Relaxed point defects in TiSn2O4 (P42/mbc)

Each is one defect in a periodic cell, named by the atoms that it adds and removes. Nearby atoms may have rearranged, and its site needn't be the most stable one. Unless it was free, the lattice is the bulk crystal's, which may come from another functional.

One O vacancy (O31Sn16Ti8, charge +2), loosely relaxed in r2SCAN:
55
Lattice="0 8.5346 -5.9222 8.5346 0 -5.9222 -8.5346 0 -5.9222" pbc="T T T"
Sn 1.423 7.232 -14.753
O -3.292 7.722 -14.819
Ti 0.02 4.241 -13.353
O -1.41 5.609 -13.332
O 2.965 6.977 -13.292
Ti 4.329 8.476 -13.316
O 0.879 5.268 -11.875
Sn -5.562 5.68 -11.895
Sn -1.3 7.15 -11.913
O -3.495 7.518 -11.905
Sn 1.224 1.421 -11.808
O -0.806 3.236 -11.834
Sn 2.939 5.716 -11.686
O 5.107 7.534 -11.732
O -2.73 1.544 -10.365
Ti -0.002 4.263 -10.365
O -1.347 5.694 -10.387
O -5.678 7.122 -10.365
Ti -4.292 8.508 -10.356
O 1.432 2.922 -10.339
O 7.097 5.602 -10.34
Sn 1.456 7.203 -9.04
Sn -5.683 3.047 -8.94
O 7.527 3.331 -8.854
O -1.032 3.463 -8.891
O -7.532 5.066 -8.911
O 1.001 5.143 -8.853
Sn -2.85 5.484 -8.918
Sn 5.612 5.537 -8.868
O -3.242 7.67 -8.899
O 3.252 0.774 -8.825
Sn 2.889 2.972 -8.813
Sn -1.305 1.332 -8.738
Ti -4.324 0.061 -7.403
O 5.754 1.306 -7.39
O -2.956 1.481 -7.413
O -7.103 2.874 -7.393
O 1.341 2.856 -7.399
Ti -0.026 4.287 -7.375
O -1.394 5.697 -7.412
O 2.712 7.227 -7.43
Sn 5.594 2.967 -6.073
O -5.129 1.025 -5.91
O 3.457 0.974 -5.914
Sn 1.274 1.349 -5.938
Sn -3.096 2.915 -5.879
O -0.934 3.258 -5.946
O 0.802 5.266 -5.895
Sn -1.224 7.111 -5.862
O 1.339 2.827 -4.462
Ti 4.529 0.261 -4.438
O -2.882 1.385 -4.444
Ti -0.044 4.219 -4.442
O 3.264 0.839 -3.073
Sn -1.355 1.171 -3.009

One O vacancy (O31Sn16Ti8, charge +1, atomic moments summing to 0.6 μB), loosely relaxed in r2SCAN:
55
Lattice="0 8.5346 -5.9222 8.5346 0 -5.9222 -8.5346 0 -5.9222" pbc="T T T"
Sn 1.403 7.245 -14.76
O -3.269 7.71 -14.833
Ti 0.029 4.252 -13.344
O -1.4 5.629 -13.33
O 2.912 7.07 -13.263
Ti 4.29 8.493 -13.315
O 0.849 5.266 -11.852
Sn -5.558 5.676 -11.884
Sn -1.281 7.141 -11.875
O -3.47 7.507 -11.879
Sn 1.22 1.388 -11.832
O -0.818 3.229 -11.847
O 5.101 7.536 -11.754
Sn 2.951 5.785 -11.619
O -2.751 1.52 -10.363
Ti -0.006 4.259 -10.364
O -1.395 5.657 -10.386
O -5.68 7.125 -10.361
Ti -4.287 8.515 -10.361
O 1.393 2.871 -10.344
O 7.119 5.628 -10.347
Sn 1.508 7.223 -9.097
Sn -5.686 3.039 -8.916
O -1.039 3.447 -8.879
O 7.525 3.372 -8.871
O -7.509 5.072 -8.896
O 0.999 5.115 -8.876
Sn -2.872 5.49 -8.895
Sn 5.636 5.535 -8.879
O -3.261 7.676 -8.881
O 3.243 0.794 -8.848
Sn -1.303 1.315 -8.763
Sn 2.868 2.979 -8.849
O 2.806 7.176 -7.464
Ti -4.305 0.018 -7.405
O 5.717 1.337 -7.39
O -2.923 1.442 -7.418
O -7.125 2.86 -7.398
O 1.358 2.862 -7.395
Ti -0.016 4.294 -7.386
O -1.405 5.679 -7.404
Sn 5.588 2.958 -6.049
O -5.126 1.005 -5.927
O 3.442 0.996 -5.897
Sn 1.263 1.356 -5.93
Sn -3.072 2.897 -5.9
O -0.896 3.257 -5.932
O 0.807 5.288 -5.912
Sn -1.221 7.123 -5.888
O 1.36 2.844 -4.461
Ti 4.498 0.231 -4.439
O -2.888 1.381 -4.441
Ti -0.037 4.227 -4.443
O 3.269 0.828 -3.05
Sn -1.363 1.193 -2.99

One Ti vacancy (O32Sn16Ti7, charge -4), loosely relaxed in r2SCAN:
55
Lattice="0 8.5346 -5.9222 8.5346 0 -5.9222 -8.5346 0 -5.9222" pbc="T T T"
Sn 1.364 7.203 -14.784
O -3.308 7.619 -14.82
O 2.89 7.115 -13.355
Ti 4.233 8.501 -13.357
O -1.642 5.451 -13.28
Ti -4.303 8.498 -13.294
Ti -0.073 4.22 -13.219
O 0.781 5.558 -12.236
Sn -1.111 7.138 -12.088
O -0.829 3.036 -12.01
Sn 2.854 5.533 -11.855
Sn -5.602 5.633 -11.858
O -3.441 7.524 -11.835
O 5.125 7.522 -11.827
Sn 1.248 1.695 -11.55
O 2.096 3.192 -10.496
O -2.913 1.362 -10.364
O 7.132 5.709 -10.362
O -5.688 7.122 -10.364
O 2.803 7.076 -10.365
Ti -4.279 8.528 -10.366
Ti 4.213 8.483 -10.365
O -1.084 6.346 -10.235
Sn -2.581 5.514 -9.171
O -7.517 5.077 -8.95
Sn 5.581 5.473 -8.988
O 3.252 0.829 -8.89
Sn -1.379 1.339 -8.916
O 7.482 3.408 -8.944
Sn 1.267 7.119 -8.869
O -3.27 7.729 -8.865
Sn -5.651 3.016 -8.85
O -1.243 3.438 -8.711
Sn 2.873 3.157 -8.639
O 1.285 5.047 -8.501
O 1.181 2.628 -7.454
Ti -0.048 4.2 -7.51
O -2.852 1.343 -7.415
O 5.617 1.414 -7.396
O -7.122 2.876 -7.386
O -1.393 5.683 -7.418
O 2.852 7.147 -7.377
Sn -2.994 2.859 -5.965
Sn -1.249 7.157 -5.954
O -5.083 0.993 -5.949
O 3.351 0.961 -5.912
Sn 5.608 2.888 -5.899
O -0.863 3.214 -5.861
O 0.81 5.28 -5.863
Sn 1.204 1.313 -5.828
O -2.878 1.409 -4.444
O 1.44 2.862 -4.447
Ti -0.001 4.263 -4.443
O 3.251 0.856 -2.979
Sn -1.418 1.276 -2.936

One interstitial O atom (O33Sn16Ti8, charge -2), loosely relaxed in r2SCAN:
57
Lattice="0 8.5346 -5.9222 8.5346 0 -5.9222 -8.5346 0 -5.9222" pbc="T T T"
O 0.002 8.524 -16.29
Sn 1.296 7.456 -14.704
O -3.225 7.733 -14.707
Ti 0.067 4.315 -13.369
O -1.402 5.724 -13.356
O 3.096 7.048 -13.273
Ti 4.318 8.47 -13.278
Sn 1.079 1.296 -11.949
O -0.802 3.23 -11.944
O 0.837 5.334 -11.863
Sn 3.003 5.602 -11.776
Sn -5.578 5.697 -11.803
Sn -1.255 7.155 -11.839
O -3.474 7.536 -11.799
O 5.227 7.575 -11.742
O 1.363 2.773 -10.44
Ti 0 4.196 -10.382
O -1.418 5.602 -10.415
O 7.177 5.766 -10.446
O -2.769 1.358 -10.291
O 2.936 7.113 -10.32
O -5.761 7.173 -10.289
Ti 4.336 8.532 -10.337
Sn -5.599 3.004 -8.956
O -0.957 3.305 -8.992
O -7.57 5.229 -8.991
Sn -2.938 5.534 -8.969
Sn 2.838 2.957 -8.926
O 7.532 3.478 -8.935
O 1.002 5.061 -8.934
Sn 5.698 5.579 -8.938
Sn 1.38 7.278 -8.895
O -3.198 7.701 -8.872
O 3.228 0.806 -8.792
Sn -1.3 1.073 -8.778
O -7.048 3.091 -7.461
O -1.499 5.432 -7.461
Ti -4.313 0.069 -7.355
O 5.726 1.405 -7.381
O 1.401 2.811 -7.427
Ti -0.071 4.219 -7.447
O 2.811 7.135 -7.38
O -3.099 1.498 -7.349
O 0.803 5.306 -6.026
Sn -1.078 7.238 -6.034
O 3.477 1 -5.878
Sn 1.259 1.38 -5.912
Sn 5.582 2.837 -5.874
O -0.834 3.199 -5.936
O -5.229 0.957 -5.821
Sn -3.001 2.942 -5.845
O 1.424 2.941 -4.49
Ti 0.005 4.339 -4.463
Ti -4.34 0.003 -4.416
O -2.939 1.422 -4.399
O 3.202 0.836 -2.956
Sn -1.381 1.26 -2.979

One interstitial O atom (O33Sn16Ti8, charge -1, atomic moments summing to 0.8 μB), loosely relaxed in r2SCAN:
57
Lattice="0 8.5346 -5.9222 8.5346 0 -5.9222 -8.5346 0 -5.9222" pbc="T T T"
O 0.282 8.438 -16.199
Sn 1.406 7.394 -14.822
O -3.241 7.706 -14.718
Ti 0.038 4.32 -13.333
O -1.408 5.73 -13.341
O 2.868 7.183 -13.281
Sn 1.111 1.289 -11.935
O -0.822 3.24 -11.939
Sn -5.572 5.643 -11.864
Sn 2.977 5.651 -11.852
O 0.817 5.338 -11.84
Sn -1.238 7.142 -11.812
O -3.445 7.534 -11.812
O 5.115 7.535 -11.831
Sn -2.969 2.831 -11.727
O 1.352 2.784 -10.44
Ti -0.005 4.2 -10.367
O -1.434 5.592 -10.387
O 7.142 5.751 -10.439
Ti -4.287 8.528 -10.384
Ti 4.324 8.51 -10.366
O -2.689 1.256 -10.33
O -5.651 7.078 -10.299
O 2.93 7.099 -10.326
O -0.964 3.298 -8.956
O -7.587 5.296 -8.967
O 3.177 0.79 -8.854
Sn -5.596 3.018 -8.928
Sn 2.841 2.957 -8.943
O 7.532 3.495 -8.934
O 0.997 5.062 -8.929
Sn -2.944 5.536 -8.934
Sn 5.679 5.552 -8.908
Sn 1.384 7.268 -8.903
O -3.226 7.711 -8.83
Sn -1.301 1.077 -8.733
O -7.071 3.095 -7.463
Ti -4.303 0.041 -7.393
Ti 4.286 0.01 -7.39
O -3.039 1.471 -7.365
O 5.626 1.467 -7.408
O 1.41 2.838 -7.41
Ti -0.047 4.212 -7.435
O -1.477 5.477 -7.446
O 2.821 7.142 -7.387
Sn -1.139 7.173 -6.062
O 0.793 5.335 -6.019
Sn 1.261 1.421 -5.87
Sn -3.005 2.925 -5.86
O -0.832 3.216 -5.925
O -5.211 0.948 -5.835
O 3.48 1.043 -5.847
O 1.434 2.992 -4.471
O -2.913 1.405 -4.406
Ti -0.01 4.355 -4.449
O 3.226 0.84 -2.964
Sn -1.394 1.289 -2.939

One interstitial Ti atom (O32Sn16Ti9, charge +4), loosely relaxed in r2SCAN:
57
Lattice="0 8.5346 -5.9222 8.5346 0 -5.9222 -8.5346 0 -5.9222" pbc="T T T"
Sn 1.41 7.266 -14.945
O -3.233 7.707 -14.859
O -1.349 5.666 -13.393
O 2.77 7.221 -13.351
Ti 0.005 4.186 -13.347
Ti -4.289 8.522 -13.324
Ti 4.255 8.52 -13.329
O 0.744 5.42 -11.852
Sn -0.938 6.896 -11.852
Sn 1.284 1.389 -11.845
O -0.834 3.255 -11.847
Sn 2.876 5.772 -11.847
O 5.039 7.507 -11.845
O -3.128 7.835 -11.845
O 6.822 5.323 -10.502
O -2.964 1.439 -10.391
O 1.464 2.934 -10.414
O -5.506 7.057 -10.402
Ti -4.295 8.524 -10.372
Ti 4.251 8.52 -10.364
Ti 0.01 4.19 -10.342
O -1.34 5.672 -10.303
O 2.758 7.228 -10.347
Sn -1.348 1.162 -9.158
O 3.261 0.847 -8.963
O -0.982 3.321 -8.964
O -7.581 5.063 -8.985
Sn -2.993 5.558 -9.038
Sn -5.602 2.999 -8.861
Sn 2.929 2.997 -8.897
O 7.551 3.325 -8.812
O 0.955 5.062 -8.79
O -3.227 7.714 -8.834
Sn 5.54 5.554 -8.745
Sn 1.406 7.265 -8.743
Ti 0.015 4.102 -7.455
O -2.678 1.383 -7.428
O 5.577 1.44 -7.384
O 1.37 2.772 -7.418
O -7.075 2.931 -7.356
O 3.033 7.057 -7.373
O -1.721 5.317 -7.274
O -5.113 0.962 -5.928
Ti -1.735 1.042 -5.923
O 3.369 1.03 -5.929
Sn 1.332 1.326 -5.92
Sn 5.476 2.946 -5.924
O -0.933 2.952 -5.926
Sn -2.921 3.97 -5.921
O 0.687 5.167 -5.928
Sn 2.931 5.497 -5.927
Sn -1.301 6.963 -5.93
O -2.698 1.398 -4.429
O 1.382 2.78 -4.429
Ti 0.023 4.108 -4.392
O 3.268 0.851 -2.89
Sn -1.356 1.167 -2.711

One interstitial Ti atom (O32Sn16Ti9, charge +3, atomic moments summing to 0.8 μB), loosely relaxed in r2SCAN:
57
Lattice="0 8.5346 -5.9222 8.5346 0 -5.9222 -8.5346 0 -5.9222" pbc="T T T"
Sn 1.419 7.282 -14.958
O -3.236 7.69 -14.879
O -1.355 5.653 -13.374
Ti 0 4.195 -13.35
O 2.756 7.219 -13.346
Ti 4.253 8.515 -13.337
Sn 1.278 1.39 -11.846
O -0.827 3.244 -11.843
O 0.746 5.409 -11.85
Sn 2.865 5.776 -11.846
Sn -0.949 6.945 -11.848
O 5.032 7.499 -11.845
O -3.174 7.775 -11.848
O 6.817 5.319 -10.5
O -2.978 1.431 -10.393
O 1.467 2.933 -10.412
O -5.504 7.067 -10.394
O 2.744 7.229 -10.353
Ti 4.248 8.515 -10.359
Ti 0.003 4.194 -10.344
O -1.346 5.657 -10.318
Sn -1.382 1.152 -9.113
O 3.254 0.839 -8.955
O -0.975 3.323 -8.952
O -7.584 5.071 -8.976
Sn -2.99 5.557 -9.045
Sn -5.6 2.985 -8.859
Sn 2.933 2.982 -8.902
O 7.562 3.327 -8.82
O 0.959 5.071 -8.794
O -3.228 7.693 -8.815
Sn 5.541 5.556 -8.736
Sn 1.412 7.277 -8.731
O -2.729 1.362 -7.46
Ti 0.03 4.113 -7.46
Ti -4.251 0.024 -7.389
O 5.564 1.428 -7.38
O 1.381 2.779 -7.416
O -7.07 2.936 -7.352
O 3.034 7.068 -7.384
O -1.723 5.314 -7.275
O -5.113 0.978 -5.927
O 3.365 1.025 -5.929
Ti -1.636 1.066 -5.927
Sn 1.343 1.316 -5.921
Sn 5.486 2.936 -5.925
O -0.906 2.976 -5.922
Sn -2.912 3.945 -5.922
O 0.692 5.176 -5.928
Sn 2.95 5.543 -5.929
Sn -1.316 6.957 -5.929
Ti -4.253 0.024 -4.467
O -2.737 1.37 -4.397
O 1.389 2.786 -4.432
Ti 0.032 4.115 -4.394
O 3.255 0.845 -2.9
Sn -1.385 1.15 -2.753

One interstitial Sn atom (O32Sn17Ti8, charge +4), loosely relaxed in r2SCAN:
57
Lattice="0 8.5346 -5.9222 8.5346 0 -5.9222 -8.5346 0 -5.9222" pbc="T T T"
Sn 1.309 7.25 -14.81
O -3.272 7.66 -14.817
O -1.546 5.52 -13.387
Ti -4.327 8.41 -13.361
Ti 4.299 8.511 -13.357
Ti -0.007 4.195 -13.337
O 2.784 7.269 -13.306
O 0.635 5.418 -11.852
Sn -1.422 6.764 -11.855
Sn 1.247 1.349 -11.835
O -0.835 3.191 -11.839
Sn -5.541 5.591 -11.85
Sn 2.88 5.768 -11.845
O -3.462 7.418 -11.849
O 5.074 7.508 -11.845
O -2.891 1.409 -10.373
O 1.397 2.883 -10.4
Ti -0.001 4.2 -10.356
O 7.168 5.637 -10.381
O -5.697 7.132 -10.37
O 2.768 7.28 -10.395
O -1.531 5.534 -10.309
Ti -4.327 8.408 -10.335
Ti 4.294 8.517 -10.337
Sn -1.339 1.283 -9.061
Sn 2.918 3.038 -8.956
Sn 5.583 5.453 -9.021
O 3.333 0.868 -8.949
O -1.007 3.393 -8.886
O 7.524 3.391 -8.885
O -7.535 5.085 -8.866
O 1.001 5.091 -8.899
Sn 1.304 7.256 -8.878
O -3.265 7.661 -8.884
O -5.204 0.871 -8.83
Sn -5.619 3.038 -8.792
Sn -2.948 5.453 -8.77
O 5.663 1.399 -7.398
O -7.162 2.86 -7.375
O 1.48 2.896 -7.441
Ti -0.019 4.279 -7.41
O -1.378 5.63 -7.39
O 2.838 7.136 -7.402
O -2.651 1.348 -7.284
Sn -1.131 1.007 -5.913
O -5.01 1.073 -5.933
O 3.505 1.108 -5.936
Sn 1.584 1.582 -5.92
Sn -3.611 2.856 -5.934
Sn 5.495 2.913 -5.929
O -0.839 3.154 -5.919
O 0.824 5.248 -5.925
Sn -1.252 7.141 -5.928
O -2.677 1.356 -4.569
O 1.5 2.907 -4.408
Ti -0.014 4.279 -4.441
Sn -1.344 1.287 -2.81

One interstitial Sn atom (O32Sn17Ti8, charge +2), loosely relaxed in r2SCAN:
57
Lattice="0 8.5346 -5.9222 8.5346 0 -5.9222 -8.5346 0 -5.9222" pbc="T T T"
Sn 1.362 7.26 -14.853
O -3.21 7.721 -14.775
Ti 0.019 4.149 -13.365
O -1.454 5.481 -13.324
O 2.824 7.267 -13.333
Ti -4.286 8.473 -13.335
O 0.801 5.292 -11.872
Sn -5.515 5.589 -11.869
Sn 2.989 5.783 -11.885
Sn -0.876 6.828 -11.902
O 5.09 7.479 -11.858
O -3.37 7.675 -11.851
Sn 1.163 1.342 -11.791
O -0.779 3.154 -11.82
O -2.803 1.381 -10.384
O 1.475 2.868 -10.383
O -5.616 7.093 -10.369
O 2.873 7.2 -10.356
Ti 0.047 4.188 -10.335
O -1.35 5.587 -10.349
O 7.239 5.728 -10.328
Ti -4.286 8.46 -10.347
Ti 4.314 8.529 -10.349
Sn 5.669 5.509 -8.95
O 3.288 0.859 -8.894
Sn -1.382 1.27 -8.937
O -0.976 3.383 -8.897
O 7.559 3.374 -8.922
O 1.066 5.066 -8.882
Sn -2.858 5.513 -8.897
Sn 1.373 7.251 -8.867
O -3.214 7.726 -8.901
Sn -5.64 3.009 -8.843
Sn 2.884 3.021 -8.822
O -7.488 5.076 -8.835
Ti 4.297 0.02 -7.414
O 5.702 1.427 -7.403
O -2.975 1.557 -7.369
O -7.167 2.76 -7.412
O 1.394 2.82 -7.377
Ti 0.005 4.266 -7.387
O -1.366 5.653 -7.436
O 2.895 7.133 -7.397
Sn -1.256 7.149 -5.967
O -5.17 1.074 -5.925
O 3.58 1.099 -5.924
Sn -1.384 1.203 -5.945
Sn 1.512 1.363 -5.855
Sn -3.968 2.913 -5.909
Sn 5.559 2.902 -5.903
O -0.873 3.35 -5.903
O 0.873 5.297 -5.945
O -2.949 1.529 -4.489
O 1.501 2.934 -4.465
Ti 0.017 4.288 -4.46
O 3.286 0.857 -2.993
Sn -1.395 1.26 -2.908

One interstitial Sn atom (O32Sn17Ti8, charge +3, atomic moments summing to 0.8 μB), loosely relaxed in r2SCAN:
57
Lattice="0 8.5346 -5.9222 8.5346 0 -5.9222 -8.5346 0 -5.9222" pbc="T T T"
Sn 1.327 7.251 -14.792
O -3.25 7.668 -14.783
O -1.564 5.465 -13.357
Ti -4.329 8.428 -13.36
Ti -0.015 4.182 -13.341
O 2.827 7.245 -13.313
Ti 4.32 8.513 -13.345
O 0.677 5.35 -11.854
Sn -5.532 5.601 -11.853
Sn 2.889 5.754 -11.851
Sn -1.364 6.782 -11.86
Sn 1.189 1.344 -11.835
O -0.821 3.157 -11.839
O -3.459 7.48 -11.848
O 5.105 7.489 -11.848
O -2.827 1.383 -10.366
O 1.383 2.846 -10.378
Ti -0.006 4.192 -10.354
O 7.207 5.678 -10.353
O -5.696 7.126 -10.364
O 2.825 7.24 -10.382
O -1.54 5.49 -10.339
Ti -4.329 8.423 -10.332
Ti 4.32 8.511 -10.348
Sn -1.354 1.279 -8.973
Sn 5.602 5.459 -9.024
O 3.316 0.859 -8.911
Sn 2.901 3.023 -8.935
O -0.994 3.382 -8.862
O 7.539 3.377 -8.916
O 1.015 5.089 -8.923
Sn 1.326 7.255 -8.899
O -3.248 7.67 -8.909
Sn -5.632 3.024 -8.808
O -7.523 5.085 -8.839
Sn -2.928 5.459 -8.771
O 5.712 1.385 -7.41
O -7.178 2.821 -7.399
O 1.495 2.907 -7.402
Ti 0.001 4.281 -7.401
O -1.342 5.668 -7.419
O 2.837 7.136 -7.407
O -2.816 1.424 -7.307
O -5.102 1.071 -5.929
Sn -1.237 1.114 -5.929
O 3.583 1.095 -5.93
Sn 1.59 1.497 -5.911
Sn -3.804 2.866 -5.926
Sn 5.521 2.883 -5.924
O -0.831 3.254 -5.921
O 0.85 5.286 -5.928
Sn -1.226 7.151 -5.932
O -2.818 1.419 -4.551
O 1.523 2.932 -4.444
Ti 0.005 4.284 -4.45
O 3.316 0.861 -2.949
Sn -1.359 1.276 -2.89

One interstitial Sn atom (O32Sn17Ti8, charge +1, atomic moments summing to 0.9 μB), loosely relaxed in r2SCAN:
57
Lattice="0 8.5346 -5.9222 8.5346 0 -5.9222 -8.5346 0 -5.9222" pbc="T T T"
Sn 1.366 7.234 -14.853
O -3.21 7.716 -14.773
Ti 0.023 4.164 -13.397
O -1.458 5.496 -13.33
O 2.834 7.257 -13.333
Ti -4.283 8.472 -13.34
O 0.782 5.304 -11.86
Sn -5.513 5.596 -11.869
Sn 2.936 5.771 -11.881
Sn -0.9 6.824 -11.884
O 5.103 7.49 -11.86
O -3.375 7.661 -11.853
Sn 1.155 1.363 -11.799
O -0.76 3.142 -11.827
O -2.799 1.373 -10.392
O 1.474 2.859 -10.371
O -5.611 7.1 -10.369
O 2.878 7.196 -10.358
Ti 4.323 8.524 -10.353
Ti 0.041 4.189 -10.293
O -1.378 5.576 -10.341
O 7.226 5.742 -10.338
Ti -4.284 8.462 -10.346
Sn 5.676 5.502 -8.962
O 3.292 0.858 -8.89
Sn -1.379 1.285 -8.94
Sn -5.648 3.011 -8.862
O -1.007 3.368 -8.918
O 7.528 3.376 -8.889
O 1.097 5.075 -8.922
Sn -2.862 5.505 -8.875
Sn 1.374 7.225 -8.868
O -3.215 7.719 -8.906
Sn 2.875 3.026 -8.811
O -7.451 5.086 -8.804
Ti 4.304 0.013 -7.417
O 5.709 1.418 -7.403
O -2.981 1.549 -7.379
O -7.154 2.767 -7.419
O 1.397 2.813 -7.363
O -1.373 5.673 -7.428
O 2.901 7.137 -7.401
Ti 0.002 4.269 -7.329
Sn -1.24 7.161 -5.964
O -5.163 1.079 -5.927
O 3.588 1.084 -5.925
Sn -1.401 1.218 -5.943
Sn 1.526 1.347 -5.861
Sn -3.938 2.904 -5.91
Sn 5.606 2.91 -5.909
O -0.957 3.306 -5.897
O 0.919 5.373 -5.939
O -2.956 1.521 -4.482
O 1.49 2.91 -4.473
Ti 0.018 4.293 -4.515
O 3.293 0.855 -2.999
Sn -1.389 1.289 -2.916

O in place of one Ti atom (O33Sn16Ti7, charge -2), loosely relaxed in r2SCAN:
56
Lattice="0 8.5346 -5.9222 8.5346 0 -5.9222 -8.5346 0 -5.9222" pbc="T T T"
O -3.251 7.709 -14.88
Sn 1.313 7.137 -14.509
O 3.044 7.194 -13.356
Ti 0.04 4.295 -13.269
O -1.563 5.598 -13.313
Ti -4.205 8.522 -13.287
O 1.022 5.738 -12.486
O -1.141 2.977 -12.196
Sn 3.011 5.564 -11.886
O -3.455 7.51 -11.808
O 5.239 7.681 -11.808
Sn -5.565 5.76 -11.693
Sn 1.521 1.829 -11.404
O -0.283 3.868 -11.408
Sn -1.613 6.398 -11.397
O -2.824 4.775 -10.756
O 2.553 3.317 -10.452
O -3.143 1.727 -10.355
O 7.151 5.727 -10.414
O 2.912 7.102 -10.379
O -5.724 7.271 -10.274
Sn -1.448 1.463 -9.084
O -7.452 5.035 -9.004
Sn 5.644 5.57 -9.015
O 3.337 1.015 -8.863
Sn -5.717 2.955 -8.879
O 7.499 3.474 -8.949
O -3.236 7.823 -8.894
Sn 1.44 7.09 -8.839
O -1.303 3.514 -8.59
Sn -2.91 4.977 -8.56
Sn 3.004 3.2 -8.519
O 1.485 4.993 -8.503
O 1.291 2.668 -7.475
Ti 0.062 4.29 -7.464
O -1.175 5.804 -7.5
Ti 4.327 0.012 -7.428
O -2.752 1.301 -7.424
O 5.645 1.532 -7.372
O -7.134 2.879 -7.343
O 2.912 7.146 -7.343
O -4.997 1.071 -5.98
Sn -2.955 2.827 -5.984
Sn 5.276 3.041 -5.991
O 3.319 0.998 -5.927
Sn 1.155 1.271 -5.927
O -0.801 3.24 -5.915
O 0.864 5.266 -5.874
Sn -1.136 7.23 -5.935
Ti 4.185 0.014 -4.453
Ti 0.005 4.23 -4.472
Ti -4.268 0.055 -4.36
O -2.814 1.462 -4.442
O 1.371 2.757 -4.448
O 3.23 0.818 -2.937
Sn -1.378 1.338 -2.908

O in place of one Ti atom (O33Sn16Ti7, charge -4), loosely relaxed in r2SCAN:
56
Lattice="0 8.5346 -5.9222 8.5346 0 -5.9222 -8.5346 0 -5.9222" pbc="T T T"
Sn 1.321 7.192 -14.729
Ti 4.24 8.479 -13.371
O 2.881 7.165 -13.347
Ti -4.297 8.486 -13.275
Ti -0.074 4.242 -13.199
O -1.639 5.446 -13.231
O -1.135 2.752 -12.294
O 0.817 5.719 -12.315
Sn -1.032 7.136 -12.055
Sn 2.865 5.541 -11.868
Sn -5.597 5.684 -11.814
O -3.483 7.513 -11.808
O 5.131 7.531 -11.826
Sn 1.385 1.794 -11.408
O -0.316 3.578 -11.378
O 2.399 3.297 -10.475
O 2.809 7.068 -10.368
O -2.941 1.349 -10.335
O 7.145 5.728 -10.346
O -5.73 7.168 -10.334
Ti 4.216 8.45 -10.329
O -1.03 6.372 -10.19
Sn -2.529 5.477 -9.171
Sn 5.61 5.439 -8.967
O 3.257 0.875 -8.888
Sn -1.374 1.369 -8.925
O 7.464 3.441 -8.948
O -7.528 5.052 -8.903
Sn 1.258 7.118 -8.869
O 5.219 7.593 -8.893
O -3.288 7.721 -8.868
Sn -5.667 3 -8.802
O -1.288 3.455 -8.624
Sn 2.957 3.171 -8.542
O 1.276 5.046 -8.502
O 1.192 2.638 -7.456
Ti -0.032 4.219 -7.476
O -2.833 1.308 -7.407
O 5.56 1.416 -7.43
O -1.375 5.712 -7.398
O 2.842 7.152 -7.367
O -7.146 2.859 -7.344
O -5.068 1.021 -5.955
Sn -2.994 2.848 -5.983
O 3.39 1.024 -5.898
Sn 5.233 2.788 -5.89
Sn -1.238 7.186 -5.934
Sn 1.226 1.327 -5.82
O -0.843 3.205 -5.832
O 0.812 5.284 -5.848
Ti -4.276 0.002 -4.43
O -2.876 1.418 -4.441
O 1.447 2.865 -4.424
Ti -0.002 4.259 -4.436
O 3.246 0.841 -2.967
Sn -1.42 1.308 -2.918

O in place of one Ti atom (O33Sn16Ti7, charge -6), loosely relaxed in r2SCAN:
56
Lattice="0 8.5346 -5.9222 8.5346 0 -5.9222 -8.5346 0 -5.9222" pbc="T T T"
Sn 1.513 7.415 -14.853
O -3.377 7.606 -14.694
Ti 0.172 4.486 -13.434
O -1.418 5.723 -13.392
O 2.895 7.191 -13.32
O -0.669 3.017 -12.699
O 0.837 5.605 -12.133
Sn -5.508 5.634 -11.871
Sn 2.909 5.572 -11.878
O -3.403 7.54 -11.856
Sn 1.026 1.766 -11.793
O 5.131 7.554 -11.802
Sn -1.199 7.021 -11.729
Sn -2.395 2.869 -11.448
O 1.976 3.115 -10.614
O -0.707 1.959 -10.54
O -1.711 5.607 -10.415
O 7.168 5.85 -10.445
O 2.843 7.004 -10.306
O -5.53 7.05 -10.32
Ti 4.2 8.5 -10.332
O -3.047 1.243 -10.1
O 7.455 3.611 -9.133
O -7.486 5.305 -9.081
Sn -5.496 2.949 -9.047
Sn 5.699 5.519 -8.96
O 3.304 0.842 -8.87
Sn 1.339 7.14 -8.86
Sn 2.78 3.26 -8.807
Sn -2.87 5.475 -8.792
O -3.202 7.734 -8.775
Sn -1.352 1.298 -8.705
O 1.234 5.045 -8.659
O -1.435 3.458 -8.46
Ti -0.078 4.273 -7.55
O 1.186 2.701 -7.519
O -6.832 3.252 -7.517
Ti 4.301 0.075 -7.41
O -3.132 1.513 -7.355
O -1.284 5.843 -7.439
Ti -4.323 0.022 -7.325
O 5.658 1.462 -7.278
O 2.771 7.16 -7.318
O 0.905 5.325 -5.965
Sn -1.249 7.327 -5.974
O 3.322 0.966 -5.856
Sn 1.175 1.379 -5.894
O -0.852 3.305 -5.893
O -5.054 0.939 -5.786
Sn -3.001 2.92 -5.825
Ti 0.023 4.378 -4.552
O 1.421 2.934 -4.504
Ti -4.193 0.04 -4.429
O -2.77 1.413 -4.378
O 3.096 0.79 -2.935
Sn -1.304 1.515 -2.755
